Relaxed crystal structures

Ta2Te (P4/nmm), relaxed in vdW-DF3-opt2:
{"group": "P4/nmm", "origin": 2, "cell": {"a": 3.446, "c": 10.843}, "sites": [["Ta", "2c", 0.25, 0.25, 0.0704], ["Ta", "2c", 0.25, 0.25, 0.789], ["Te", "2c", 0.25, 0.25, 0.3549]]}

In3Se4 (R-3m), relaxed in vdW-DF3-opt2:
{"group": "R-3m", "cell": {"a": 4.025, "c": 37.872}, "sites": [["In", "3a", 0, 0, 0], ["In", "6c", 0, 0, 0.4277], ["Se", "6c", 0, 0, 0.1294], ["Se", "6c", 0, 0, 0.2897]]}

Ba2Zn (I4/mmm), relaxed in vdW-DF3-opt2:
{"group": "I4/mmm", "cell": {"a": 4.095, "c": 14.675}, "sites": [["Ba", "4e", 0, 0, 0.3713], ["Zn", "2a", 0, 0, 0]]}

In3Se4 (P-3m1), relaxed in vdW-DF3-opt2:
{"group": "P-3m1", "cell": {"a": 4.184, "c": 13.502}, "sites": [["In", "1a", 0, 0, 0], ["In", "2d", "1/3", "2/3", 0.3061], ["Se", "2d", "1/3", "2/3", 0.1128], ["Se", "2d", "1/3", "2/3", 0.6081]]}
